Relaxed point defects in Sr12Al14O33 (I-4)

Each is one defect in a periodic cell, named by the atoms that it adds and removes. Nearby atoms may have rearranged, and its site needn't be the most stable one. Unless it was free, the lattice is the bulk crystal's, which may come from another functional.

V in place of one Al atom (Al13O33Sr12V, charge +2), relaxed in r2SCAN:
59
Lattice="6.1724 -6.1724 6.1325 6.1724 6.1724 6.1325 -6.1724 -6.1724 6.1325" pbc="T T T"
O 2.517 -0.459 3.373
O -0.79 -2.488 3.598
Al 3.166 -1.528 4.598
Sr 3.023 1.73 4.618
V 0.155 -2.871 4.984
O 1.984 -2.758 5.091
O 0.004 -1.319 5.683
O 3.644 -0.486 5.917
Al 6.172 -6.159 6.138
Sr 0.019 -6.136 6.339
O -0.639 -3.723 6.374
O -2.264 -6.946 6.93
O 2.283 -5.311 6.941
O 2.633 1.837 7.105
O 4.886 -6.678 7.216
O -4.893 -5.619 7.215
Al 3.317 0.242 7.508
Sr 4.819 3.129 7.475
Al -1.608 -3.056 7.717
Sr 7.465 -3.065 7.678
Sr 1.821 -3.002 7.69
Al 3.285 -6.336 7.897
Al -3.293 -5.959 7.896
O 4.93 0.65 8.117
O 2.635 -7.961 8.218
O 7.43 -0.495 8.17
O -2.659 -4.339 8.274
O 2.35 -0.751 8.531
O -0.413 -2.521 8.869
Sr 0.013 0.008 8.886
Al 6.172 0.118 9.251
Sr 6.157 -6.132 9.516
O 3.659 -5.723 9.521
O 6.932 -3.848 9.937
O -1.735 -8.748 10.167
O 1.826 -3.532 10.168
O 5.594 -1.209 10.278
O 6.73 1.359 10.372
Al -0.156 -9.461 10.523
Al 0.202 -2.895 10.492
Sr 9.247 1.282 10.738
Sr 3.099 -7.904 10.77
Al 3.088 -4.607 10.754
Sr 3.068 -1.292 10.807
Al 5.952 -2.826 10.924
O -0.526 -11.065 11.177
O 0.506 -1.305 11.217
O 4.345 -3.501 11.289
O -0.823 -3.932 11.411
O 0.841 -8.452 11.511
O 2.517 -5.69 12.012
Sr 0.002 -6.172 12.064
O 6.656 -2.498 12.521
O 3.468 -7.987 13.301
Al 2.863 -6.346 13.627
Sr 4.442 -3.069 13.809
Al 7.729 -3.059 13.793
O 3.892 -5.359 14.592
O 6.654 -3.644 15.042

V in place of one Al atom (Al13O33Sr12V, atomic moments summing to 1.8 μB), loosely relaxed in r2SCAN:
59
Lattice="6.1724 -6.1724 6.1325 6.1724 6.1724 6.1325 -6.1724 -6.1724 6.1325" pbc="T T T"
O 2.533 -0.503 3.371
O -0.839 -2.344 3.586
Al 3.206 -1.541 4.634
Sr 3.043 1.725 4.626
V 0.221 -2.746 5.045
O 2.167 -2.765 5.28
O 0.046 -0.996 5.835
O 3.718 -0.404 5.865
Al 6.153 -6.157 6.163
Sr -0.014 -6.059 6.266
O -0.516 -3.714 6.572
O -2.319 -6.915 6.88
O 2.24 -5.399 6.944
O 2.598 1.812 7.099
O 4.835 -6.704 7.184
O -4.934 -5.6 7.272
Al 3.328 0.226 7.475
Sr 4.856 3.123 7.569
Sr 1.755 -3.113 7.701
Sr 7.451 -3.102 7.655
Al -1.589 -3.066 7.773
Al 3.266 -6.382 7.906
Al -3.325 -5.962 7.908
O 7.364 -0.574 8.075
Sr -0.026 -0.07 8.078
O 4.92 0.627 8.112
O 2.609 -7.995 8.263
O -2.688 -4.341 8.297
O 2.352 -0.801 8.455
O -0.496 -2.422 8.99
Al 6.173 0.066 9.217
O 3.629 -5.682 9.496
Sr 6.14 -6.148 9.627
O 6.959 -3.814 9.962
O -1.621 -8.638 10.126
O 1.798 -3.529 10.198
O 5.538 -1.254 10.227
O 6.821 1.228 10.316
Al -0.118 -9.514 10.488
Al 0.188 -2.845 10.56
Sr 3.02 -1.277 10.741
Sr 3.226 -7.904 10.791
Al 3.07 -4.603 10.758
Sr 9.255 1.283 10.764
Al 5.935 -2.825 10.934
O -0.556 -11.023 11.271
O 4.337 -3.518 11.314
O -0.809 -3.944 11.447
O 0.59 -1.361 11.407
O 0.93 -8.515 11.451
Sr 0.003 -6.221 11.99
O 2.496 -5.709 11.993
O 6.637 -2.478 12.53
O 3.471 -7.987 13.362
Al 2.81 -6.357 13.617
Al 7.711 -3.072 13.798
Sr 4.41 -3.01 13.84
O 3.813 -5.31 14.543
O 6.616 -3.743 14.984

V in place of one Al atom (Al13O33Sr12V, charge +1, atomic moments summing to 0.9 μB), loosely relaxed in r2SCAN:
59
Lattice="6.1724 -6.1724 6.1325 6.1724 6.1724 6.1325 -6.1724 -6.1724 6.1325" pbc="T T T"
O 2.539 -0.469 3.366
O -0.827 -2.463 3.555
Al 3.167 -1.533 4.615
Sr 3.035 1.722 4.61
V 0.161 -2.877 4.936
O 2.038 -2.766 5.129
O 0.003 -1.226 5.72
O 3.667 -0.459 5.907
Al 6.167 -6.159 6.139
Sr 0.014 -6.112 6.328
O -0.606 -3.739 6.423
O 2.275 -5.297 6.964
O 2.638 1.853 7.094
O 4.866 -6.673 7.198
O -4.898 -5.623 7.216
Al 3.309 0.252 7.498
Sr 4.809 3.133 7.481
Sr 1.728 -2.947 7.637
Al -1.598 -3.055 7.703
Sr 7.472 -3.077 7.686
Al 3.278 -6.329 7.909
Al -3.296 -5.962 7.891
O 7.399 -0.528 8.127
O 4.921 0.646 8.117
O 2.619 -7.952 8.229
O -2.665 -4.342 8.268
O 2.341 -0.729 8.531
O -0.461 -2.511 8.918
Al 6.168 0.086 9.235
O 3.664 -5.717 9.527
Sr 6.162 -6.162 9.65
O 6.952 -3.843 9.949
O -1.69 -8.707 10.169
O 1.828 -3.526 10.162
O 5.572 -1.243 10.251
O 6.776 1.271 10.359
Al -0.131 -9.466 10.511
Al 0.205 -2.896 10.506
Sr 3.197 -7.887 10.809
Al 3.085 -4.605 10.754
Sr 3.07 -1.303 10.77
Sr 9.242 1.294 10.761
Al 5.95 -2.837 10.929
O -0.514 -11.069 11.161
O 0.516 -1.306 11.226
O 4.343 -3.508 11.304
O -0.8 -3.949 11.429
O 0.893 -8.483 11.498
Sr 0.003 -6.208 12.048
O 2.503 -5.678 12.018
O 6.646 -2.484 12.524
O 3.887 -0.779 13.037
O 3.442 -7.992 13.337
Al 2.845 -6.348 13.63
Sr 4.441 -3.061 13.821
Al 7.727 -3.052 13.787
O 3.849 -5.341 14.603
Sr 6.154 -6.185 14.918
O 6.652 -3.665 15.023

V in place of one Al atom (Al13O33Sr12V, charge -2, atomic moments summing to 1.8 μB), loosely relaxed in r2SCAN:
59
Lattice="6.1724 -6.1724 6.1325 6.1724 6.1724 6.1325 -6.1724 -6.1724 6.1325" pbc="T T T"
O 2.573 -0.511 3.335
O -0.802 -2.426 3.502
Sr 0.012 -0.061 3.549
Al 3.211 -1.526 4.631
Sr 3.045 1.825 4.618
V 0.221 -2.991 4.921
O 2.118 -2.778 5.135
O -0.064 -1.052 5.793
O 3.632 -0.368 5.879
Al 6.168 -6.172 6.163
Sr 0.031 -6.111 6.302
O -0.632 -3.75 6.458
O -2.284 -6.889 6.87
O 2.228 -5.33 7.026
O 2.608 1.862 7.097
O 4.862 -6.633 7.242
O -4.891 -5.596 7.223
Sr 4.839 3.184 7.434
Al 3.303 0.267 7.501
Sr 1.835 -2.986 7.631
Sr 7.364 -3.093 7.707
Al -1.595 -3.047 7.746
Al -3.299 -5.935 7.89
Al 3.277 -6.334 7.951
O 7.325 -0.54 8.075
O 4.89 0.671 8.15
O 2.598 -7.953 8.275
O -2.682 -4.319 8.301
O 2.269 -0.678 8.503
O -0.417 -2.466 8.917
Al 6.147 0.069 9.233
O 3.651 -5.735 9.577
O 6.914 -3.878 10.015
O 1.842 -3.502 10.143
O -1.554 -8.588 10.187
O 5.546 -1.231 10.288
O 6.817 1.233 10.336
Al -0.066 -9.527 10.504
Al 0.204 -2.886 10.521
Sr 3.017 -1.272 10.741
Al 3.065 -4.599 10.77
Sr 9.317 1.176 10.821
Sr 3.35 -7.908 10.862
Al 5.914 -2.837 10.953
O -0.501 -11.085 11.194
O 1.038 -8.567 11.44
O -0.738 -4.048 11.39
O 4.304 -3.498 11.365
O 0.567 -1.444 11.468
Sr -0.04 -6.334 11.997
O 2.458 -5.687 12.014
O 6.564 -2.5 12.579
O 3.469 -7.939 13.398
Al 2.777 -6.324 13.645
Al 7.711 -3.038 13.804
Sr 4.39 -2.963 13.878
Sr 6.087 -6.241 14.16
O 3.778 -5.247 14.546
O 6.616 -3.73 14.979

V in place of one Al atom (Al13O33Sr12V, charge -1, atomic moments summing to 2 μB), loosely relaxed in r2SCAN:
59
Lattice="6.1724 -6.1724 6.1325 6.1724 6.1724 6.1325 -6.1724 -6.1724 6.1325" pbc="T T T"
O 2.586 -0.492 3.362
O -0.832 -2.414 3.509
Sr 0.021 -0.072 3.55
Al 3.211 -1.539 4.632
Sr 3.027 1.801 4.616
V 0.213 -3.009 4.91
O 2.126 -2.781 5.161
O -0.073 -1.079 5.808
O 3.681 -0.425 5.901
Al 6.17 -6.164 6.186
Sr 0.05 -6.128 6.303
O -0.588 -3.77 6.507
O -2.267 -6.896 6.894
O 2.265 -5.303 7.011
O 2.602 1.844 7.1
O -4.876 -5.599 7.235
O 4.871 -6.635 7.263
Sr 4.836 3.192 7.444
Al 3.316 0.26 7.493
Sr 1.715 -2.993 7.62
Sr 7.463 -3.099 7.692
Al -1.587 -3.048 7.747
Al 3.278 -6.334 7.947
Al -3.285 -5.938 7.906
O 7.333 -0.559 8.071
O 4.908 0.659 8.125
O 2.587 -7.947 8.269
O -2.682 -4.313 8.302
O 2.325 -0.737 8.488
O -0.441 -2.428 8.928
Al 6.151 0.063 9.222
O 3.657 -5.699 9.559
O 6.879 -3.87 9.965
O 1.817 -3.502 10.142
O -1.582 -8.63 10.184
O 5.523 -1.252 10.239
O 6.806 1.224 10.334
Al -0.074 -9.518 10.508
Al 0.189 -2.862 10.522
Sr 3.326 -7.891 10.849
Al 3.053 -4.588 10.765
Sr 2.997 -1.261 10.78
Sr 9.318 1.191 10.792
Al 5.91 -2.837 10.944
O -0.52 -11.032 11.28
O 4.295 -3.486 11.347
O -0.772 -4.014 11.383
O 0.989 -8.529 11.463
O 0.555 -1.418 11.46
Sr -0.011 -6.26 11.979
O 2.467 -5.682 12.01
O 6.581 -2.509 12.559
O 3.464 -7.96 13.379
Al 2.783 -6.338 13.633
Al 7.711 -3.045 13.804
Sr 4.397 -2.981 13.871
Sr 6.106 -6.231 14.151
O 3.795 -5.274 14.534
O 6.622 -3.73 14.991

Ni in place of one Al atom (Al13NiO33Sr12, charge -1, atomic moments summing to 1.9 μB), loosely relaxed in r2SCAN:
59
Lattice="6.1724 -6.1724 6.1325 6.1724 6.1724 6.1325 -6.1724 -6.1724 6.1325" pbc="T T T"
O 2.475 -0.438 3.415
O -0.929 -2.222 3.722
Al 3.157 -1.55 4.597
Sr 3.013 1.765 4.62
Ni 0.177 -3.304 4.702
O 1.99 -2.654 5.246
O 5.321 2.297 5.354
O 3.74 -0.438 5.855
Sr 0.018 -6.176 6.333
O -0.487 -3.787 6.504
O 2.264 -5.333 6.994
O 4.823 -6.697 7.061
O -4.792 -5.679 7.059
O 2.756 1.859 7.136
Al 3.368 0.224 7.471
Sr 7.452 -3.218 7.562
Sr 1.652 -3.055 7.616
Sr 4.878 3.179 7.636
Al -1.592 -3.154 7.674
Al 3.315 -6.356 7.895
Al -3.296 -6.064 7.906
O 7.385 -0.699 8.028
O 4.986 0.613 8.111
O 2.62 -7.968 8.198
O -2.659 -4.424 8.263
O 2.413 -0.8 8.477
Sr 0.015 0.005 8.583
O -0.538 -2.507 8.923
Al 6.223 -0.059 9.183
O 3.653 -5.739 9.525
O 6.962 -3.803 9.838
O -1.754 -8.753 10.065
O 1.729 -3.606 10.174
O 5.536 -1.275 10.239
Sr 6.157 -6.141 10.299
O 6.931 1.054 10.304
Al -0.173 -9.428 10.465
Al 0.147 -2.869 10.503
Sr 3.082 -7.918 10.721
Al 3.061 -4.613 10.726
Sr 3.037 -1.302 10.797
Sr 9.296 1.354 10.841
Al 5.955 -2.877 10.885
O 4.279 -3.432 11.144
O -0.497 -10.977 11.238
O 0.534 -1.297 11.182
O 0.793 -8.389 11.451
Sr 0.034 -6.122 12.03
O 2.541 -5.649 12.061
O 6.731 -2.485 12.441
O 5.941 -5.463 12.513
O 3.916 -0.927 13.111
O 3.473 -8.082 13.224
Al 2.861 -6.458 13.63
Sr 4.554 -3.451 13.624
Al 7.75 -3.099 13.736
O 3.747 -5.508 14.752
O 6.707 -3.644 15.033
Al 6.179 -6.164 18.361

Ni in place of one Al atom (Al13NiO33Sr12, charge +1, atomic moments summing to 1.9 μB), loosely relaxed in r2SCAN:
59
Lattice="6.1724 -6.1724 6.1325 6.1724 6.1724 6.1325 -6.1724 -6.1724 6.1325" pbc="T T T"
O 2.558 -0.462 3.351
Sr 0.016 -0.053 3.446
O -0.788 -2.509 3.511
Al 3.152 -1.523 4.613
Sr 3.044 1.733 4.597
Ni 0.142 -2.972 4.936
O 1.994 -2.716 5.158
O -0.229 -1.343 5.616
O 3.664 -0.44 5.892
Al 6.176 -6.156 6.146
Sr 0.032 -6.126 6.33
O -0.57 -3.772 6.468
O 2.293 -5.312 6.951
O 2.622 1.847 7.087
O 4.883 -6.682 7.206
O -4.888 -5.613 7.213
Al 3.291 0.246 7.488
Sr 4.805 3.122 7.476
Sr 1.689 -2.976 7.61
Sr 7.474 -3.066 7.701
Al -1.592 -3.042 7.703
Al 3.29 -6.337 7.913
Al -3.282 -5.953 7.875
O 7.405 -0.481 8.144
O 4.897 0.628 8.119
O 2.629 -7.958 8.231
O -2.657 -4.335 8.26
O 2.309 -0.741 8.502
O -0.469 -2.49 8.928
Al 6.155 0.119 9.238
O 3.684 -5.717 9.525
O 6.95 -3.865 9.955
O -1.706 -8.716 10.195
O 1.832 -3.53 10.154
O 5.606 -1.23 10.258
O 6.736 1.333 10.364
Al -0.128 -9.451 10.53
Al 0.215 -2.894 10.505
Al 3.098 -4.603 10.747
Sr 3.082 -1.305 10.748
Sr 3.297 -7.9 10.837
Sr 9.221 1.345 10.758
Al 5.96 -2.842 10.929
O -0.514 -11.063 11.174
O 0.527 -1.298 11.224
O 4.342 -3.487 11.299
O -0.788 -3.951 11.424
O 0.903 -8.474 11.514
Sr 0.023 -6.202 12.047
O 2.529 -5.667 12.025
O 6.644 -2.493 12.531
O 3.896 -0.771 13.019
O 3.437 -7.98 13.368
Al 2.853 -6.329 13.641
Sr 4.436 -3.052 13.821
Al 7.726 -3.053 13.799
O 3.864 -5.328 14.615
Sr 6.151 -6.165 15.018
O 6.644 -3.651 15.038

Ni in place of one Al atom (Al13NiO33Sr12, charge -3), loosely relaxed in r2SCAN:
59
Lattice="6.1724 -6.1724 6.1325 6.1724 6.1724 6.1325 -6.1724 -6.1724 6.1325" pbc="T T T"
O 2.47 -0.45 3.355
Sr -0.041 -0.166 3.686
O -0.9 -2.538 3.861
Al 3.027 -1.528 4.624
Al 0.202 -3.452 4.827
O 1.791 -2.695 5.096
Sr 2.179 1.788 5.285
O 5.084 2.468 5.303
O 5.557 -4.604 5.57
O 3.669 -0.558 5.93
O 0.481 0.195 5.907
O -0.403 -3.843 6.443
Sr 0.373 -6.504 6.492
O 2.555 -5.218 6.81
O -4.519 -5.756 6.858
O -2.009 -6.981 7.081
O 5.153 -6.661 7.399
Sr 7.496 -3.22 7.542
Al -1.536 -3.13 7.598
Al 3.509 0.059 7.593
O 2.742 1.605 7.589
Sr 1.788 -3.108 7.669
Sr 4.672 3.073 7.661
Al 3.499 -6.222 7.849
O 2.802 -7.788 7.935
Al -3.128 -5.975 7.947
O 5.21 0.513 7.932
O -2.633 -4.317 8.249
Sr 0.298 0.053 8.215
O 7.648 -0.771 8.326
O 2.64 -1.057 8.596
O -0.442 -2.433 8.775
Al 6.287 -0.077 9.174
O 3.582 -5.611 9.519
O 6.496 -3.888 9.57
O -1.862 -8.764 10.181
O 1.525 -3.648 10.242
O 5.399 -1.182 10.191
O 6.872 1.158 10.28
Al -0.019 -2.762 10.457
Sr 2.957 -7.881 10.591
Sr 9.397 1.357 10.63
Al -0.241 -9.377 10.659
Al 5.696 -2.851 10.693
Al 2.921 -4.573 10.771
Sr 2.954 -1.129 11.001
O 0.388 -1.159 11.089
O 4.078 -3.365 11.263
O 0.707 -8.287 11.623
Sr -0.116 -5.993 11.729
O 2.415 -5.693 12.034
O 6.661 -2.66 12.119
Al 0.075 -12.264 12.296
O 3.579 -8.054 13.067
Al 2.924 -6.469 13.565
Sr 4.782 -3.156 13.744
O 3.947 -5.436 14.494
Ni 7.657 -2.775 14.616
O 6.443 -3.97 15.318

Ni in place of one Al atom (Al13NiO33Sr12, charge -2, atomic moments summing to 1 μB), loosely relaxed in r2SCAN:
59
Lattice="6.1724 -6.1724 6.1325 6.1724 6.1724 6.1325 -6.1724 -6.1724 6.1325" pbc="T T T"
O 2.479 -0.448 3.379
Sr -0.018 -0.121 3.644
O -0.834 -2.502 3.822
Al 3.047 -1.527 4.639
Al 0.234 -3.42 4.818
O 1.836 -2.712 5.135
Sr 2.189 1.768 5.205
O 5.086 2.465 5.333
O 5.581 -4.571 5.645
O 3.698 -0.557 5.944
O 0.435 0.235 5.872
O -0.423 -3.827 6.416
O 2.496 -5.27 6.807
O -4.541 -5.807 6.893
O -1.981 -6.996 7.122
O 5.082 -6.69 7.367
Sr 7.482 -3.22 7.468
O 2.688 1.604 7.545
Al -1.543 -3.14 7.604
Al 3.474 0.059 7.595
Sr 1.791 -3.13 7.699
Sr 4.657 3.088 7.661
Al 3.452 -6.226 7.875
Al -3.128 -5.994 7.965
O 5.143 0.572 7.982
O 2.719 -7.76 8.152
O -2.651 -4.325 8.232
O 7.551 -0.737 8.21
Sr 0.249 -0.016 8.17
O 2.609 -1.051 8.602
O -0.438 -2.468 8.782
Al 6.262 -0.043 9.168
O 3.612 -5.559 9.508
O 6.525 -3.831 9.543
O -1.838 -8.757 10.16
O 5.411 -1.143 10.223
O 1.519 -3.666 10.267
O 6.887 1.173 10.276
Al -0.025 -2.772 10.471
Sr 9.399 1.36 10.647
Al -0.253 -9.414 10.661
Sr 3.093 -7.853 10.66
Al 5.716 -2.827 10.693
Al 2.945 -4.552 10.775
Sr 2.932 -1.109 11.001
O 0.367 -1.158 11.087
O 4.091 -3.33 11.258
O 0.769 -8.242 11.427
Sr -0.069 -5.957 11.849
O 2.47 -5.68 12.037
O 6.671 -2.638 12.141
Al 0.055 -12.284 12.309
Sr 6.479 -0.255 12.497
O 3.574 -8.047 13.104
Al 2.909 -6.461 13.578
Sr 4.751 -3.214 13.717
O 3.923 -5.449 14.532
Ni 7.886 -3.114 14.556
O 6.428 -4.01 15.321

Ni in place of one Al atom (Al13NiO33Sr12, atomic moments summing to 2.8 μB), loosely relaxed in r2SCAN:
59
Lattice="6.1724 -6.1724 6.1325 6.1724 6.1724 6.1325 -6.1724 -6.1724 6.1325" pbc="T T T"
O 2.54 -0.48 3.354
O -0.803 -2.28 3.713
Al 3.16 -1.525 4.626
Sr 3.048 1.75 4.633
Ni 0.166 -2.385 5.24
O 2.039 -2.676 5.281
O 5.364 2.255 5.386
O 0.001 -0.721 5.945
O 3.708 -0.403 5.854
Al 6.158 -6.171 6.139
Sr 0.004 -6.03 6.196
O -0.476 -3.632 6.536
O 2.27 -5.382 6.936
O 2.629 1.825 7.119
O 4.879 -6.72 7.214
O -4.913 -5.619 7.233
Al 3.314 0.215 7.47
Sr 7.479 -3.119 7.628
Sr 1.747 -3.112 7.705
Sr 4.893 3.068 7.685
Al -1.582 -3.07 7.756
Al 3.281 -6.385 7.891
Al -3.303 -5.975 7.883
O 7.35 -0.661 7.977
O 4.92 0.581 8.107
O 2.632 -8 8.257
O -2.654 -4.366 8.27
Sr -0.034 -0.042 8.389
O 2.343 -0.805 8.462
O -0.511 -2.474 9.01
Al 6.184 -0.068 9.16
O 3.636 -5.694 9.486
Sr 6.155 -6.101 9.572
O 6.984 -3.826 9.931
O -1.705 -8.708 10.157
O 1.796 -3.552 10.211
O 5.485 -1.354 10.155
O 6.937 0.985 10.261
Al -0.15 -9.506 10.486
Al 0.188 -2.867 10.579
Sr 3.042 -1.316 10.724
Sr 9.205 1.352 10.737
Sr 3.186 -7.903 10.789
Al 3.078 -4.625 10.756
Al 5.945 -2.87 10.92
O -0.546 -11.056 11.216
O 4.346 -3.553 11.321
O 0.585 -1.326 11.313
O 0.892 -8.51 11.443
Sr 0.003 -6.215 11.98
O 2.494 -5.726 11.983
O 6.654 -2.476 12.505
O 3.873 -0.764 12.994
O 3.479 -8.005 13.336
Al 2.813 -6.379 13.604
Al 7.719 -3.066 13.78
Sr 4.415 -3.036 13.812
O 3.794 -5.329 14.554
O 6.603 -3.697 14.98

Mn in place of one Al atom (Al13MnO33Sr12, charge +4, atomic moments summing to 1.9 μB), loosely relaxed in r2SCAN:
59
Lattice="6.1724 -6.1724 6.1325 6.1724 6.1724 6.1325 -6.1724 -6.1724 6.1325" pbc="T T T"
O 2.501 -0.402 3.381
O -0.91 -2.485 3.79
Al 3.206 -1.426 4.569
Sr 2.976 1.814 4.632
Mn 0.085 -3.242 4.875
O 1.719 -2.464 5.186
O 5.278 2.334 5.286
O 0.68 -1.551 5.722
O 3.676 -0.465 5.916
Al -6.157 -6.158 6.139
O -0.664 -3.807 6.3
Sr 0.053 -6.28 6.488
O 2.299 -5.285 6.873
O -2.231 -6.976 6.995
O 4.899 -6.677 7.225
O -4.872 -5.624 7.206
O 2.616 1.819 7.166
Al 3.347 0.239 7.525
Sr 4.785 3.158 7.489
Sr 7.446 -3.071 7.618
Al -1.607 -3.039 7.698
Sr 1.898 -3.02 7.784
Al 3.285 -6.309 7.865
Al -3.273 -5.945 7.895
O 4.968 0.679 8.121
O 2.595 -7.924 8.161
O 7.497 -0.502 8.211
O -2.634 -4.324 8.252
O 2.429 -0.779 8.56
O -0.376 -2.515 8.805
Sr 0.124 0.048 8.931
Al 6.174 0.046 9.209
Sr 6.152 -6.079 9.47
O 3.625 -5.707 9.496
O 6.899 -3.822 9.875
O -1.962 -8.912 10.217
O 1.779 -3.547 10.203
O 6.778 1.415 10.284
O 5.633 -1.15 10.356
Al 0.169 -2.86 10.476
Al -0.269 -9.432 10.55
Sr 2.878 -7.875 10.695
Al 3.075 -4.596 10.747
Sr 9.374 1.12 10.72
Al 5.941 -2.825 10.904
Sr 3.057 -1.279 10.864
O -0.528 -11.049 11.205
O 0.503 -1.269 11.178
O 4.333 -3.484 11.253
O 0.658 -8.349 11.521
O 2.534 -5.672 12.024
Sr 0.028 -6.039 12.069
O 6.645 -2.567 12.506
O 3.512 -7.999 13.167
Al 2.916 -6.376 13.604
Sr 4.398 -3.148 13.776
Al 7.702 -3.068 13.806
O 3.978 -5.447 14.588
O 6.602 -3.551 15.083

Mn in place of one Al atom (Al13MnO33Sr12, charge +2, atomic moments summing to 1.9 μB), loosely relaxed in r2SCAN:
59
Lattice="6.1724 -6.1724 6.1325 6.1724 6.1724 6.1325 -6.1724 -6.1724 6.1325" pbc="T T T"
O 2.529 -0.448 3.358
O -0.763 -2.529 3.621
Al 3.138 -1.518 4.595
Sr 3.028 1.742 4.608
Mn 0.157 -2.881 4.994
O 1.93 -2.752 5.067
O -0.034 -1.321 5.691
O 3.629 -0.484 5.913
Al 6.174 -6.161 6.145
Sr 0.027 -6.145 6.335
O -0.596 -3.712 6.363
O -2.267 -6.95 6.91
O 2.298 -5.304 6.938
O 2.632 1.841 7.103
O 4.902 -6.691 7.238
O -4.888 -5.609 7.214
Al 3.3 0.242 7.507
Sr 4.82 3.113 7.493
Sr 7.47 -3.053 7.691
Al -1.594 -3.028 7.699
Sr 1.802 -2.976 7.681
Al 3.291 -6.336 7.9
Al -3.281 -5.953 7.879
O 4.916 0.638 8.114
O 2.644 -7.964 8.227
O -2.626 -4.338 8.24
O 7.427 -0.487 8.164
O 2.335 -0.747 8.533
O -0.416 -2.52 8.877
Al 6.163 0.113 9.248
O 3.666 -5.725 9.522
Sr 6.166 -6.14 9.56
O 6.948 -3.852 9.938
O -1.772 -8.769 10.197
O 1.831 -3.532 10.163
O 5.599 -1.225 10.27
O 6.718 1.34 10.378
Al -0.171 -9.46 10.533
Al 0.21 -2.894 10.497
Sr 9.221 1.282 10.717
Sr 3.128 -7.891 10.785
Al 3.094 -4.608 10.752
Sr 3.084 -1.305 10.78
Al 5.96 -2.836 10.926
O -0.531 -11.072 11.178
O 0.514 -1.296 11.21
O 4.352 -3.507 11.295
O -0.813 -3.927 11.425
O 0.84 -8.458 11.514
O 2.508 -5.685 12.011
Sr 0.002 -6.184 12.069
O 6.659 -2.493 12.524
O 3.456 -7.981 13.302
Al 2.862 -6.336 13.626
Sr 4.447 -3.072 13.808
Al 7.728 -3.057 13.799
O 3.888 -5.35 14.594
Sr 6.175 -6.16 15.004
O 6.644 -3.633 15.05

Mn in place of one Al atom (Al13MnO33Sr12, atomic moments summing to 3.8 μB), loosely relaxed in r2SCAN:
59
Lattice="6.1724 -6.1724 6.1325 6.1724 6.1724 6.1325 -6.1724 -6.1724 6.1325" pbc="T T T"
O 2.555 -0.51 3.375
O -0.889 -2.384 3.537
Sr -0.013 -0.033 3.482
Al 3.212 -1.554 4.644
Sr 3.018 1.711 4.622
Mn 0.246 -2.865 4.911
O 2.192 -2.791 5.288
O 0.027 -1.166 5.719
O 3.724 -0.414 5.876
Al 6.159 -6.161 6.176
Sr -0.019 -6.071 6.301
O -0.518 -3.763 6.608
O -2.314 -6.91 6.881
O 2.254 -5.399 6.933
O 2.585 1.807 7.089
O 4.844 -6.692 7.212
O -4.925 -5.606 7.28
Al 3.321 0.226 7.477
Sr 4.827 3.131 7.518
Sr 1.701 -3.094 7.652
Sr 7.462 -3.087 7.67
Al -1.59 -3.073 7.772
Al 3.262 -6.376 7.921
Al -3.314 -5.958 7.914
Sr -0.034 -0.079 8.025
O 7.387 -0.517 8.129
O 4.91 0.638 8.115
O 2.602 -7.993 8.258
O -2.71 -4.329 8.313
O 2.328 -0.788 8.453
O -0.509 -2.392 8.99
Al 6.164 0.127 9.234
O 3.637 -5.692 9.514
O 6.929 -3.822 9.955
O -1.611 -8.656 10.142
O 1.79 -3.531 10.177
O 5.582 -1.202 10.267
O 6.766 1.364 10.314
Al -0.096 -9.51 10.503
Al 0.182 -2.849 10.549
Sr 3.01 -1.272 10.738
Sr 3.285 -7.905 10.834
Al 3.067 -4.593 10.753
Sr 9.298 1.284 10.772
Al 5.932 -2.814 10.935
O -0.543 -11.013 11.301
O 4.316 -3.477 11.303
O -0.824 -3.959 11.415
O 0.579 -1.375 11.421
O 0.949 -8.503 11.464
Sr 0.018 -6.213 11.996
O 2.507 -5.679 12.016
O 6.619 -2.492 12.544
O 3.478 -7.968 13.379
Al 2.825 -6.335 13.635
Al 7.706 -3.076 13.805
Sr 4.406 -2.995 13.85
O 3.847 -5.299 14.554
O 6.621 -3.754 14.997

Mn in place of one Al atom (Al13MnO33Sr12, charge -2, atomic moments summing to 4.4 μB), loosely relaxed in r2SCAN:
59
Lattice="6.1724 -6.1724 6.1325 6.1724 6.1724 6.1325 -6.1724 -6.1724 6.1325" pbc="T T T"
O 2.502 -0.457 3.46
O -0.874 -2.128 3.664
Al 3.184 -1.56 4.644
Mn 0.173 -3.337 4.709
Sr 2.889 1.74 4.694
O 2.056 -2.689 5.308
O 5.251 2.341 5.349
O 3.78 -0.432 5.866
Al 6.163 -6.157 6.155
Sr -0.037 -6.185 6.293
O -0.438 -3.792 6.608
O 2.226 -5.397 6.947
O 4.777 -6.723 7.065
O 2.741 1.823 7.196
O -4.901 -5.739 7.27
Sr 7.474 -3.231 7.46
Al 3.397 0.194 7.489
Al -1.589 -3.162 7.73
Sr 1.699 -3.142 7.675
Sr 4.842 3.144 7.674
Al 3.265 -6.387 7.889
Al -3.31 -6.052 7.959
O 7.408 -0.724 8.02
O 5.025 0.571 8.085
O 2.583 -7.991 8.227
O -2.676 -4.413 8.321
Sr 0.064 0.01 8.295
O 2.421 -0.876 8.424
O -0.527 -2.45 8.941
Al 6.23 -0.115 9.178
O 3.601 -5.698 9.489
O 6.952 -3.72 9.754
Sr 6.166 -6.08 9.987
O -1.75 -8.768 10.067
O 1.682 -3.617 10.221
O 5.533 -1.303 10.257
O 6.983 1.002 10.266
Al -0.156 -9.43 10.475
Al 0.117 -2.824 10.533
Sr 3.131 -7.992 10.731
Al 3.045 -4.603 10.74
Sr 3.036 -1.186 10.785
Sr 9.339 1.319 10.844
Al 5.943 -2.93 10.91
O 4.24 -3.409 11.181
O 0.54 -1.271 11.236
O -0.49 -10.898 11.391
O 0.789 -8.312 11.39
Sr 0.053 -6.072 12.001
O 2.559 -5.668 12.057
O 6.147 -5.38 12.241
O 6.726 -2.487 12.457
O 3.527 -8.062 13.24
O 3.882 -0.923 13.156
Al 2.868 -6.458 13.629
Sr 4.493 -3.32 13.675
Al 7.726 -3.127 13.761
O 3.804 -5.482 14.695
O 6.627 -3.687 15.007
